Relaxed structures from a DFT study of these cases:
- an O vacancy with added N near the interface of amorphous Al2O3 on amorphous SiO2
- an O vacancy near the interface of amorphous Al2O3 on amorphous SiO2

They can include metastable forms and reference structures, such as a clean host or a free molecule. Learned potentials proposed many of the starting structures, and made any amorphous part.

A periodic cell (Al52NO147Si35, net moment 1 μB), relaxed in HSE06:
235
Lattice="11 0 0 0 11 0 0 0 24.3453" pbc="T T T"
Al 2.376 8.45 0.039
Al 5.364 1.02 0.121
Al 2.507 2.921 0.137
O 2.882 6.355 0.198
Si 7.127 7.436 0.252
O 4.178 8.738 0.349
O 1.046 1.974 0.367
Si 8.893 5.172 0.414
O 4.084 2.176 0.504
Al 5.997 4.839 0.59
O 2.364 10.319 0.601
Al 0.856 0.241 0.764
Al 10.518 2.827 0.853
O 7.646 4.373 1.144
O 9.467 1.541 1.204
O 6.068 6.564 1.177
Al 9.851 7.777 1.22
O 8.095 8.326 1.246
O 9.551 6.056 1.64
Al 3.826 10.046 1.601
O 5.142 0.214 1.73
O 1.869 8.022 1.688
O 2.645 3.71 1.759
Al 2.392 6.344 1.923
O 5.439 4.122 2.078
Al 4.176 2.961 2.177
O 10.924 3.568 2.401
O 0.615 10.885 2.513
Al 8.515 1.286 2.583
O 10.522 8.542 2.589
Al 7.417 9.115 2.828
O 7.497 10.858 2.784
O 1.201 5.556 2.935
Al 5.446 6.797 2.913
O 5.814 8.48 2.949
Al 1.257 9.214 2.866
Al 7.137 4.129 2.997
Al 10.325 5.168 2.986
O 7.089 2.29 3.094
Al 1.528 3.707 3.18
O 3.699 6.457 3.164
O 3.07 9.901 3.174
Al 5.93 0.882 3.256
O 4.415 2.005 3.629
O 8.765 4.405 3.686
Al 0.323 0.899 3.929
O 1.656 2.022 3.887
O 6.376 5.631 3.919
O 9.603 1.379 3.983
O 8.394 8.406 4.08
O 10.176 6.283 4.322
Al 10.198 8.012 4.323
O 2.773 4.089 4.417
O 0.974 8.583 4.505
Al 3.05 5.774 4.748
Al 3.864 10.319 4.68
O 5.55 10.857 4.677
Al 3.147 2.361 4.985
Al 9.137 5.202 5.341
Al 9.424 2.381 5.434
O 10.894 3.309 5.449
O 0.248 10.919 5.459
O 2.988 0.56 5.598
O 3.57 8.832 5.606
Al 6.228 5.957 5.748
O 4.415 5.725 5.799
Al 7.895 8.232 5.791
Al 1.883 8.364 5.948
O 8.012 6.405 6.006
O 8.386 3.661 6.062
O 2.004 6.617 6.068
O 6.113 7.746 6.145
O 7.978 10.054 6.1
Al 6.51 0.048 6.222
O 9.838 8.361 6.171
Al 9.696 10.439 6.441
Al 1.593 0.176 6.591
O 6.562 1.687 6.595
O 3.497 2.997 6.685
O 10.309 5.489 6.718
O 9.488 1.238 6.753
Al 4.74 8.543 6.878
O 6.1 4.605 6.995
Al 7.112 3.184 7.149
Al 10.977 3.935 7.055
Al 4.342 4.565 7.251
O 1.702 9.533 7.339
O 5.606 10.012 7.256
Al 9.808 6.921 7.594
O 1.263 1.479 7.705
O 1.529 4.273 7.753
Al 1.851 5.992 7.763
O 10.124 10.483 8.181
Al 10.507 1.317 8.339
Al 2.518 2.829 8.267
O 3.541 5.893 8.288
O 10.116 3.112 8.387
O 0.479 6.999 8.411
O 8.758 8.127 8.503
O 4.003 8.752 8.507
O 8.725 5.709 8.743
O 7.345 3.316 8.95
O 4.256 3.642 8.969
Al 2.439 9.385 9.006
Al 5.71 9.613 8.998
Al 8.928 9.719 9.217
Al 8.965 4.058 9.344
O 7.316 10.397 9.318
Al 7.752 7.008 9.41
O 6.227 7.924 9.617
O 5.053 0.114 9.724
Al 5.827 3.652 9.85
O 1.973 2.671 9.956
O 2.434 10.845 9.969
Al 3.722 5.334 10.097
O 10.832 1.024 10.175
N 1.744 5.417 10.223
Al 0.645 6.917 10.197
O 1.884 8.229 10.3
O 5.618 5.296 10.384
Al 6.662 0.643 10.521
Al 1.58 1.199 10.819
O 9.507 9.875 10.826
O 8.286 1.231 10.901
O 9.711 4.139 10.9
O 5.926 2.417 11.127
O 7.772 6.735 11.137
O 4.005 6.868 11.096
O 10.291 7.284 11.149
Al 4.025 10.816 11.118
Si 9.638 0.419 11.195
Al 5.855 6.969 11.213
Al 1.563 3.881 11.314
Si 2.928 7.97 11.602
O 3.362 4.106 11.724
O 3.693 9.304 11.866
O 5.804 10.916 11.946
O 3.075 0.949 12.086
Si 9.051 7.076 12.135
O 0.937 2.324 12.197
O 7.57 3.999 12.315
Si 9.156 4.289 12.403
Si 6.432 2.951 12.636
O 0.954 4.917 12.625
O 10.152 0.62 12.711
O 2.012 7.355 12.76
O 6.011 7.753 12.78
O 9.288 5.76 13.034
O 8.574 8.243 13.138
Si 10.77 1.994 13.314
Si 3.712 4.004 13.319
O 9.743 3.202 13.412
O 5.311 3.823 13.404
Si 6.091 0.231 13.508
O 6.868 1.665 13.518
Si 1.672 5.971 13.573
Si 3.236 1.088 13.717
Si 7.078 8.398 13.789
O 3.097 2.668 14.029
O 3.096 5.303 14.071
O 6.886 9.997 14.12
O 4.655 0.492 14.195
O 2.134 0.189 14.464
O 0.145 1.721 14.848
O 0.705 6.415 14.766
O 7.032 7.707 15.249
Si 1.062 0.631 15.594
Si 0.003 6.529 16.194
O 0.249 10.379 16.154
O 9.821 5.442 16.43
O 10.361 7.998 16.428
O 1.832 1.333 16.8
Si 6.871 7.833 16.841
O 1.155 6.294 17.287
O 5.408 7.284 17.252
Si 10.697 9.34 17.255
O 7.102 9.409 17.286
O 7.807 6.72 17.547
O 8.168 1.18 17.583
O 1.714 3.759 17.678
Si 8.855 5.518 17.736
O 8.21 4.011 17.922
O 3.22 8.325 17.923
O 9.449 9.969 18.041
Si 1.877 2.23 18.115
Si 7.97 10.582 18.054
Si 1.869 5.25 18.262
O 3.427 5.693 18.29
Si 4.228 7.112 18.302
O 0.729 8.993 18.432
Si 8.025 2.519 18.559
O 3.309 2.011 18.837
O 9.754 6.057 18.979
Si 2.219 8.999 18.986
O 0.761 1.712 19.192
O 6.54 2.289 19.198
O 2.64 10.515 19.239
O 7.284 10.766 19.521
O 1.119 5.248 19.707
O 9.068 2.438 19.821
Si 3.339 0.792 19.901
O 4.73 7.268 19.852
Si 6.345 0.956 20.119
O 4.842 0.416 20.204
Si 10.673 5.743 20.273
O 2.351 8.126 20.344
Si 0.812 1.4 20.796
O 9.731 4.705 21.066
Si 3.676 7.53 21.061
O 2.396 1.226 21.17
Si 9.593 3.134 21.2
O 10.981 0.12 21.294
O 10.983 6.843 21.381
O 6.647 1.337 21.628
O 0.091 2.622 21.556
O 3.381 6.209 21.925
O 4.31 8.639 22.048
O 9.924 8.985 22.12
O 8.583 2.827 22.416
Si 10.113 10.521 22.538
Si 0.01 7.88 22.603
O 8.68 0.227 22.728
Si 7.722 1.515 22.798
O 1.516 8.369 22.918
O 2.5 4.081 23.248
Si 3.433 5.38 23.306
Si 5.051 9.17 23.345
O 5.119 10.74 23.365
O 6.463 8.39 23.52
O 4.963 4.926 23.607
O 7.998 6.249 23.884
O 10.485 7.373 24.046
O 10.835 10.525 23.964
O 6.888 1.743 24.157
O 9.991 4.181 24.227

A periodic cell (Al52NO147Si35, charge -1), relaxed in HSE06:
235
Lattice="11 0 0 0 11 0 0 0 24.3453" pbc="T T T"
Al 5.334 0.979 0.149
Al 2.369 8.393 0.077
Al 2.481 2.89 0.172
O 2.855 6.318 0.228
Si 7.11 7.401 0.281
O 1.029 1.926 0.385
Si 8.868 5.128 0.435
O 4.175 8.68 0.37
O 4.061 2.144 0.527
Al 5.965 4.812 0.609
O 2.381 10.268 0.623
Al 0.878 0.187 0.785
Al 10.493 2.776 0.868
O 7.613 4.334 1.15
O 9.42 1.503 1.198
O 6.039 6.533 1.192
Al 9.831 7.735 1.273
O 8.074 8.286 1.281
Al 3.831 9.972 1.648
O 5.122 0.168 1.75
O 9.534 6.008 1.655
O 1.85 7.977 1.72
O 2.609 3.67 1.79
Al 2.363 6.293 1.969
O 5.407 4.091 2.09
Al 4.144 2.935 2.207
O 10.897 3.513 2.409
O 0.62 10.826 2.526
Al 8.487 1.252 2.593
O 10.511 8.503 2.635
O 7.473 10.822 2.8
O 1.152 5.505 2.945
Al 5.399 6.758 2.943
O 5.77 8.449 2.949
Al 7.382 9.079 2.864
Al 1.253 9.151 2.928
Al 7.109 4.099 3.017
Al 10.295 5.112 3.013
O 7.061 2.255 3.103
Al 1.486 3.663 3.228
O 3.657 6.412 3.208
O 3.063 9.827 3.213
Al 5.902 0.845 3.282
O 4.399 1.967 3.639
O 8.738 4.356 3.692
Al 0.309 0.842 3.934
O 1.63 1.975 3.919
O 6.365 5.604 3.91
O 9.597 1.35 3.975
O 8.367 8.38 4.106
O 10.143 6.247 4.329
O 2.742 4.045 4.441
Al 10.181 7.972 4.369
O 0.975 8.505 4.561
Al 3.853 10.23 4.732
O 5.53 10.808 4.695
Al 2.999 5.729 4.844
Al 3.147 2.313 5.004
Al 9.415 2.395 5.402
O 10.84 3.403 5.367
Al 9.131 5.171 5.371
O 0.234 10.865 5.453
O 2.976 0.5 5.596
O 3.548 8.761 5.673
O 4.435 5.65 5.772
Al 6.224 5.921 5.757
Al 7.878 8.199 5.827
O 7.985 6.375 5.978
Al 1.856 8.26 6.042
O 8.361 3.634 6.061
O 7.965 10.035 6.115
Al 6.487 0.007 6.244
O 2.009 6.537 6.187
O 6.093 7.707 6.191
O 9.816 8.341 6.187
Al 9.68 10.439 6.442
Al 1.583 0.122 6.59
O 6.571 1.643 6.611
O 9.523 1.252 6.717
O 3.575 2.914 6.669
O 10.275 5.494 6.753
Al 0.026 3.968 7.003
O 6.118 4.578 7.003
Al 4.712 8.47 6.957
Al 7.105 3.149 7.161
Al 4.361 4.535 7.252
O 5.585 9.966 7.272
O 1.683 9.51 7.374
O 1.622 4.208 7.593
Al 9.845 6.942 7.639
O 1.274 1.449 7.676
Al 1.887 5.883 8.103
Al 2.559 2.798 8.234
O 10.102 10.505 8.178
Al 10.527 1.338 8.316
O 10.152 3.138 8.346
O 3.688 5.911 8.271
O 0.462 7.076 8.432
O 8.737 8.145 8.503
O 3.984 8.773 8.577
O 8.713 5.726 8.755
O 4.286 3.596 8.938
O 7.361 3.307 8.955
Al 2.407 9.4 9.045
Al 5.696 9.627 9.021
Al 8.918 9.733 9.22
Al 8.983 4.069 9.311
O 7.308 10.417 9.324
Al 7.744 7.021 9.416
O 6.225 7.942 9.633
O 5.051 0.138 9.737
Al 5.824 3.669 9.841
O 1.974 2.7 9.911
N 1.804 5.488 10.016
O 2.428 10.88 9.986
Al 3.721 5.414 10.101
O 10.831 1.054 10.155
Al 0.689 6.904 10.228
O 5.623 5.311 10.4
O 1.872 8.283 10.361
Al 6.663 0.667 10.527
Al 1.581 1.264 10.813
O 9.512 9.895 10.824
O 8.288 1.242 10.92
O 9.694 4.148 10.886
O 5.933 2.434 11.128
O 7.783 6.771 11.148
O 4.032 6.92 11.132
Al 4.009 10.837 11.119
Si 9.651 0.441 11.183
Al 1.583 4.033 11.18
Al 5.867 6.988 11.23
O 10.318 7.291 11.175
Si 2.931 8.002 11.636
O 3.358 4.132 11.708
O 3.686 9.345 11.913
O 5.816 10.926 11.953
O 3.09 0.986 12.092
Si 9.069 7.091 12.142
O 0.952 2.388 12.162
O 7.566 4.019 12.338
Si 9.155 4.302 12.393
Si 6.425 2.969 12.636
O 0.934 4.959 12.57
O 10.194 0.646 12.691
O 2.036 7.388 12.816
O 6.029 7.773 12.801
O 9.282 5.768 13.039
O 8.595 8.252 13.164
Si 10.804 2.034 13.275
Si 3.688 4.003 13.298
O 9.749 3.216 13.402
O 5.291 3.828 13.399
Si 6.099 0.245 13.509
O 6.865 1.686 13.527
Si 1.656 5.974 13.549
Si 3.248 1.097 13.718
Si 7.097 8.417 13.8
O 3.096 2.671 14.042
O 3.064 5.287 14.07
O 6.903 10.017 14.135
O 4.665 0.498 14.207
O 2.154 0.187 14.473
O 0.173 1.745 14.818
O 0.684 6.386 14.763
O 7.033 7.723 15.265
Si 1.059 0.64 15.57
O 0.234 10.389 16.13
Si 10.992 6.522 16.186
O 10.359 7.997 16.42
O 9.807 5.443 16.453
O 1.804 1.323 16.809
Si 6.86 7.835 16.852
Si 10.694 9.347 17.233
O 1.136 6.292 17.294
O 5.4 7.278 17.275
O 7.083 9.411 17.305
O 8.152 1.185 17.59
O 7.797 6.727 17.568
O 1.69 3.751 17.691
Si 8.845 5.524 17.758
O 3.211 8.317 17.942
O 8.199 4.016 17.951
O 9.443 9.974 18.022
Si 1.857 2.221 18.118
Si 7.963 10.583 18.054
Si 1.847 5.245 18.266
O 3.407 5.682 18.291
Si 4.213 7.098 18.317
O 0.722 9.004 18.418
Si 8.015 2.518 18.574
O 3.293 2.002 18.835
O 9.737 6.064 19.007
Si 2.202 8.991 18.997
O 0.749 1.706 19.206
O 6.532 2.287 19.221
O 2.627 10.504 19.261
O 7.286 10.763 19.527
O 1.101 5.246 19.715
O 9.06 2.421 19.832
Si 3.328 0.787 19.905
O 4.699 7.238 19.873
Si 6.34 0.944 20.129
O 4.834 0.409 20.195
Si 10.657 5.732 20.296
O 2.326 8.114 20.356
Si 0.804 1.392 20.809
O 9.711 4.683 21.072
Si 3.643 7.504 21.083
O 2.391 1.228 21.176
Si 9.574 3.113 21.217
O 10.981 0.106 21.301
O 10.968 6.808 21.426
O 6.636 1.298 21.643
O 0.074 2.606 21.574
O 3.341 6.182 21.947
O 4.299 8.603 22.066
O 9.934 8.97 22.125
O 8.555 2.802 22.422
Si 0.001 7.86 22.64
Si 10.118 10.504 22.551
O 8.683 0.208 22.738
Si 7.707 1.483 22.818
O 1.515 8.327 22.948
O 2.477 4.047 23.275
Si 3.404 5.35 23.331
Si 5.038 9.13 23.369
O 5.102 10.701 23.383
O 6.457 8.358 23.541
O 4.938 4.903 23.616
O 7.984 6.219 23.905
O 10.849 10.508 23.968
O 10.462 7.379 24.083
O 6.859 1.702 24.166
O 9.962 4.135 24.239

A periodic cell (Al52NO147Si35, charge +3, net moment 2 μB), relaxed in HSE06:
235
Lattice="11 0 0 0 11 0 0 0 24.3453" pbc="T T T"
Al 5.325 1.024 0.104
Al 2.385 8.32 0.06
Al 2.469 2.914 0.206
Si 7.093 7.42 0.237
O 2.909 6.307 0.272
O 1.036 1.931 0.362
Si 8.878 5.16 0.419
O 4.175 8.688 0.368
O 4.069 2.2 0.539
Al 5.983 4.835 0.576
O 2.317 10.229 0.593
Al 0.838 0.189 0.683
Al 10.517 2.813 0.786
O 9.456 1.525 1.098
O 7.623 4.354 1.175
O 6.039 6.555 1.195
Al 9.829 7.742 1.217
O 8.069 8.287 1.25
Al 3.794 10.027 1.551
O 5.081 0.216 1.731
O 9.512 6.014 1.687
O 1.887 7.943 1.739
O 2.574 3.644 1.896
Al 2.413 6.278 1.992
O 5.396 4.138 2.099
Al 4.144 2.951 2.2
Al 8.438 1.222 2.393
O 10.893 3.544 2.368
O 0.629 10.869 2.462
O 10.515 8.555 2.559
O 7.438 10.827 2.72
Al 7.383 9.088 2.781
Al 1.262 9.195 2.817
Al 5.435 6.795 2.912
Al 7.048 4.092 2.95
Al 10.401 5.161 2.982
O 1.216 5.531 3.039
O 5.785 8.473 2.999
O 7.066 2.254 3.07
Al 5.904 0.846 3.212
O 3.06 9.894 3.151
O 3.716 6.402 3.282
Al 1.43 3.699 3.362
O 4.388 1.99 3.663
Al 0.289 0.838 3.846
O 9.562 1.34 3.827
O 8.668 4.25 3.763
O 6.36 5.639 3.967
O 1.558 2.01 4.058
O 8.377 8.471 4.066
O 10.056 6.356 4.211
Al 10.18 8.085 4.295
O 0.966 8.602 4.493
O 2.808 4.039 4.58
Al 3.858 10.297 4.634
Al 9.409 2.841 4.728
O 5.533 10.894 4.699
O 10.862 3.876 4.928
Al 3.105 5.73 4.852
Al 3.133 2.275 4.986
Al 9.174 5.346 5.295
O 0.188 10.889 5.395
O 2.97 0.507 5.612
O 3.569 8.818 5.593
Al 6.266 5.989 5.754
Al 7.963 8.35 5.771
Al 1.879 8.376 5.925
O 8.071 10.236 6
O 4.375 5.758 6.116
O 8.038 6.435 6.13
O 1.968 6.618 6.06
O 6.159 7.792 6.095
O 9.797 8.208 6.136
Al 6.524 0.086 6.186
Al 9.589 0.142 6.205
O 8.694 3.816 6.172
O 9.986 1.872 6.303
Al 1.526 0.125 6.535
O 6.899 1.659 6.661
O 6.226 4.404 6.699
O 3.531 2.857 6.845
Al 10.587 3.626 6.75
O 10.341 5.518 6.75
Al 4.786 8.586 6.814
Al 7.39 3.192 7.138
Al 4.549 4.279 7.136
O 5.655 10.038 7.246
Al 0.98 5.846 7.265
O 1.675 9.525 7.344
O 1.286 4.137 7.442
Al 9.555 6.986 7.494
O 1.247 1.393 7.722
O 9.824 10.959 7.972
Al 2.241 2.822 8.133
O 0.268 7.077 8.382
O 8.655 8.28 8.431
Al 10.611 1.455 8.502
O 10.116 3.152 8.462
O 4.04 8.699 8.451
O 8.739 5.867 8.84
O 7.507 3.485 8.924
O 4.561 4.196 8.954
Al 2.512 9.417 8.961
Al 5.696 9.637 8.998
Al 8.863 9.913 9.016
O 7.263 10.466 9.307
Al 9.096 4.219 9.41
O 2.452 5.574 9.406
Al 7.808 7.206 9.533
O 5.029 0.121 9.735
O 6.217 7.984 9.72
O 1.953 2.781 9.919
Al 6.103 3.826 9.889
O 2.457 10.855 9.955
N 1.426 5.527 10.105
Al 0.439 7.284 10.114
O 10.922 1.044 10.216
O 1.919 8.232 10.244
Al 6.658 0.68 10.525
Al 4.061 5.232 10.453
O 9.619 9.893 10.572
O 5.826 5.34 10.724
Al 1.668 1.208 10.83
O 8.331 1.203 10.862
O 9.893 4.23 10.948
O 5.98 2.48 11.044
O 4.041 6.877 11.14
Si 9.677 0.384 11.155
O 7.832 6.901 11.241
Al 4.071 10.827 11.161
O 10.319 7.394 11.33
Al 1.45 3.803 11.435
Al 5.943 7.106 11.364
Si 2.924 7.978 11.608
O 3.283 4.174 11.7
O 3.698 9.304 11.849
O 5.818 10.973 11.968
O 3.112 0.998 12.069
O 0.946 2.272 12.231
O 7.665 3.983 12.197
Si 9.07 7.153 12.304
Si 9.235 4.315 12.44
Si 6.475 3.005 12.586
O 0.939 4.956 12.612
O 10.155 0.544 12.681
O 1.981 7.367 12.73
O 6.033 7.883 12.898
O 9.28 5.771 13.105
O 5.32 3.903 13.277
Si 3.721 4.054 13.341
O 8.608 8.315 13.296
Si 10.746 1.904 13.351
O 9.774 3.163 13.393
Si 6.109 0.301 13.542
O 6.878 1.742 13.491
Si 1.639 6.014 13.601
Si 3.235 1.12 13.728
Si 7.101 8.493 13.942
O 3.102 2.717 13.991
O 3.093 5.358 14.037
O 4.663 0.562 14.198
O 6.925 10.106 14.184
O 2.118 0.214 14.413
O 0.659 6.41 14.773
O 0.102 1.636 14.87
O 7.022 7.772 15.356
Si 1.069 0.571 15.62
Si 10.966 6.491 16.24
O 0.287 10.301 16.153
O 9.772 5.416 16.435
O 10.343 7.963 16.459
O 1.874 1.293 16.776
Si 6.844 7.82 16.965
O 1.143 6.207 17.281
O 5.385 7.223 17.296
Si 10.68 9.308 17.287
O 7.048 9.387 17.419
O 8.104 1.159 17.615
O 7.799 6.698 17.612
O 1.67 3.678 17.68
Si 8.827 5.472 17.772
O 8.172 3.975 17.941
O 3.152 8.197 17.926
O 9.43 9.976 18.024
Si 1.866 2.157 18.131
Si 7.946 10.575 18.132
Si 1.851 5.164 18.274
O 3.414 5.587 18.286
Si 4.188 7.017 18.326
O 0.697 8.965 18.47
Si 7.98 2.494 18.6
O 3.287 1.961 18.872
O 9.759 5.981 18.997
Si 2.201 8.94 18.989
O 0.734 1.589 19.162
O 2.698 10.442 19.163
O 6.504 2.277 19.261
O 7.311 10.78 19.62
O 1.114 5.173 19.721
O 9.04 2.393 19.845
Si 3.331 0.711 19.905
O 4.674 7.189 19.877
Si 6.324 0.95 20.189
O 4.833 0.374 20.257
Si 10.668 5.659 20.295
O 2.314 8.111 20.377
Si 0.771 1.291 20.773
O 9.724 4.633 21.104
Si 3.63 7.491 21.079
O 2.344 1.073 21.162
Si 9.599 3.059 21.221
O 10.88 0.047 21.27
O 10.989 6.758 21.399
O 0.107 2.546 21.532
O 6.59 1.358 21.709
O 3.326 6.189 21.975
O 4.278 8.601 22.061
O 9.885 8.882 22.14
O 8.643 2.709 22.477
Si 10.04 10.43 22.517
Si 10.979 7.786 22.619
O 8.587 0.095 22.74
Si 7.716 1.441 22.841
O 1.475 8.271 22.978
O 2.443 4.075 23.33
Si 3.41 5.345 23.332
Si 5.016 9.15 23.342
O 5.032 10.722 23.399
O 6.444 8.394 23.525
O 4.939 4.88 23.611
O 7.933 6.2 23.899
O 10.775 10.467 23.944
O 10.429 7.257 24.058
O 6.901 1.666 24.233
O 9.976 4.188 24.217

A periodic cell (Al52O148Si35), relaxed in r2SCAN:
235
Lattice="11 0 0 0 11 0 0 0 24.3453" pbc="T T T"
Al 5.268 1.007 0.141
Al 2.361 8.352 0.06
Al 2.442 2.934 0.202
O 2.83 6.327 0.202
O 1.019 1.929 0.346
Si 7.113 7.436 0.27
Si 8.861 5.146 0.411
O 4.169 8.666 0.367
O 4.024 2.196 0.563
Al 5.935 4.836 0.573
O 2.354 10.248 0.603
Al 0.871 0.195 0.738
Al 10.488 2.808 0.778
O 9.377 1.549 1.059
O 7.582 4.348 1.112
O 6.027 6.557 1.167
Al 9.836 7.706 1.29
O 8.08 8.277 1.308
Al 3.805 9.971 1.614
O 5.077 0.175 1.733
O 9.513 5.976 1.677
O 1.846 7.962 1.719
O 2.541 3.725 1.834
Al 2.343 6.263 1.948
O 5.365 4.148 2.084
Al 4.085 2.999 2.237
O 10.904 3.542 2.314
Al 8.43 1.244 2.424
O 0.632 10.871 2.5
O 10.499 8.555 2.615
O 7.435 10.831 2.726
Al 7.045 4.101 2.95
Al 5.416 6.777 2.909
Al 7.39 9.095 2.866
Al 1.246 9.177 2.877
O 7.02 2.257 3.035
O 1.15 5.561 3.026
O 5.779 8.463 2.977
Al 10.31 5.091 3.056
Al 5.873 0.852 3.229
O 3.678 6.419 3.163
O 3.055 9.852 3.193
Al 1.387 3.714 3.358
O 4.365 1.975 3.638
O 8.697 4.192 3.643
O 9.561 1.376 3.817
Al 0.277 0.849 3.908
O 6.392 5.634 3.917
O 1.557 2.022 4.042
O 9.969 6.357 4.211
O 8.382 8.539 4.174
O 2.809 4.06 4.438
Al 10.176 8.069 4.371
O 0.964 8.592 4.535
Al 3.843 10.275 4.698
O 5.532 10.865 4.695
Al 9.37 2.869 4.781
Al 3.035 5.761 4.758
O 10.846 3.916 4.879
Al 3.142 2.327 5.014
Al 9.207 5.382 5.435
O 0.181 10.905 5.455
O 2.958 0.51 5.615
O 3.529 8.805 5.652
O 4.415 5.799 5.821
Al 6.24 6.019 5.758
Al 8.005 8.318 5.908
O 1.935 6.551 6.038
Al 1.832 8.304 5.999
O 8.488 3.837 6.067
O 7.987 6.452 6.082
O 8.11 10.268 6.126
Al 6.526 0.101 6.206
O 6.151 7.834 6.168
O 9.867 8.147 6.205
Al 9.607 0.235 6.314
O 10.026 1.963 6.26
Al 1.549 0.116 6.595
O 6.819 1.726 6.572
O 3.568 2.955 6.684
Al 10.765 3.69 6.802
O 10.377 5.453 6.802
Al 4.748 8.582 6.884
O 6.095 4.613 6.977
Al 7.221 3.278 7.135
Al 4.33 4.569 7.234
O 5.614 10.077 7.25
O 1.638 9.498 7.393
O 1.393 4.042 7.512
Al 9.849 6.944 7.625
Al 1.626 5.784 7.664
O 1.365 1.387 7.785
O 9.89 0.045 8.067
Al 2.531 2.816 8.244
O 3.341 5.756 8.277
O 10.107 3.131 8.464
O 0.485 6.966 8.455
O 8.786 8.268 8.47
O 4.02 8.78 8.52
Al 10.772 1.508 8.649
O 8.766 5.82 8.792
O 7.391 3.406 8.953
O 4.246 3.602 8.976
Al 2.441 9.38 9.037
Al 5.703 9.668 8.998
Al 8.918 9.917 9.068
O 7.294 10.496 9.289
Al 9.006 4.157 9.381
Al 7.82 7.157 9.444
O 6.249 7.992 9.644
O 5.036 0.138 9.756
Al 5.833 3.681 9.814
O 1.877 2.712 9.95
O 2.446 10.834 10.039
Al 3.64 5.319 10.104
O 1.699 5.412 10.232
Al 0.687 6.871 10.223
O 10.927 1.006 10.34
O 1.892 8.212 10.322
O 5.57 5.311 10.366
Al 6.666 0.685 10.54
O 9.567 9.881 10.679
Al 1.676 1.233 10.927
O 9.823 4.18 10.929
O 8.318 1.197 10.985
O 5.95 2.428 11.088
O 7.782 6.746 11.147
O 3.978 6.866 11.097
Al 5.845 6.972 11.2
O 10.323 7.242 11.182
Al 4.047 10.795 11.165
Si 9.665 0.367 11.257
Al 1.467 3.95 11.323
Si 2.916 7.969 11.641
O 3.289 4.123 11.699
O 3.684 9.3 11.94
O 5.818 10.927 11.968
O 3.137 0.983 12.122
O 7.612 3.998 12.231
Si 9.063 7.068 12.156
O 0.965 2.335 12.277
Si 9.196 4.289 12.422
Si 6.449 2.984 12.595
O 0.88 4.909 12.688
O 10.181 0.553 12.779
O 1.974 7.35 12.778
O 6.018 7.772 12.773
O 9.264 5.756 13.08
O 8.591 8.261 13.138
O 5.317 3.893 13.306
Si 3.706 4.033 13.287
Si 10.774 1.963 13.36
O 9.715 3.153 13.416
Si 6.114 0.256 13.528
O 6.858 1.713 13.515
Si 1.633 5.971 13.603
Si 3.271 1.115 13.765
Si 7.087 8.412 13.791
O 3.152 2.7 14.054
O 3.083 5.319 14.056
O 6.922 10.02 14.128
O 4.682 0.495 14.239
O 2.145 0.223 14.485
O 0.687 6.419 14.812
O 0.134 1.719 14.905
O 7.029 7.714 15.251
Si 1.065 0.623 15.632
Si 10.962 6.52 16.232
O 0.26 10.35 16.164
O 9.787 5.423 16.465
O 10.305 7.987 16.45
O 1.833 1.307 16.85
Si 6.846 7.823 16.849
O 5.374 7.271 17.242
O 1.107 6.293 17.337
Si 10.665 9.331 17.27
O 7.067 9.4 17.303
O 8.112 1.177 17.605
O 7.777 6.712 17.569
O 1.672 3.742 17.69
Si 8.823 5.505 17.777
O 3.177 8.306 17.925
O 8.171 4.001 17.977
O 9.421 9.985 18.043
Si 7.931 10.577 18.075
Si 1.842 2.22 18.16
Si 1.833 5.231 18.289
O 3.394 5.672 18.293
Si 4.194 7.096 18.299
O 0.682 8.968 18.457
Si 7.978 2.503 18.604
O 3.266 2.015 18.906
O 9.726 6.048 19.019
Si 2.179 8.983 18.995
O 0.711 1.703 19.226
O 6.492 2.269 19.248
O 2.598 10.505 19.228
O 7.254 10.746 19.551
O 1.091 5.208 19.741
Si 3.295 0.762 19.937
O 9.023 2.39 19.863
O 4.694 7.251 19.851
O 4.799 0.372 20.229
Si 6.302 0.925 20.16
Si 10.643 5.702 20.313
O 2.315 8.118 20.359
Si 0.753 1.349 20.828
O 9.692 4.655 21.086
Si 3.639 7.505 21.067
O 2.337 1.161 21.209
Si 9.543 3.086 21.248
O 10.907 0.057 21.277
O 10.962 6.782 21.438
O 0.034 2.556 21.62
O 6.59 1.292 21.677
O 3.312 6.175 21.912
O 4.306 8.584 22.065
O 9.879 8.921 22.164
O 8.518 2.786 22.456
Si 10.063 10.469 22.55
O 8.624 0.17 22.748
Si 10.986 7.834 22.652
Si 7.672 1.464 22.848
O 1.498 8.332 22.933
O 2.433 4.058 23.273
Si 3.371 5.353 23.298
Si 5.021 9.15 23.365
O 5.014 10.726 23.378
O 4.908 4.907 23.585
O 6.469 8.431 23.557
O 7.985 6.256 23.892
O 10.813 10.499 23.961
O 10.49 7.334 24.11
O 6.822 1.687 24.204
O 9.951 4.177 24.168
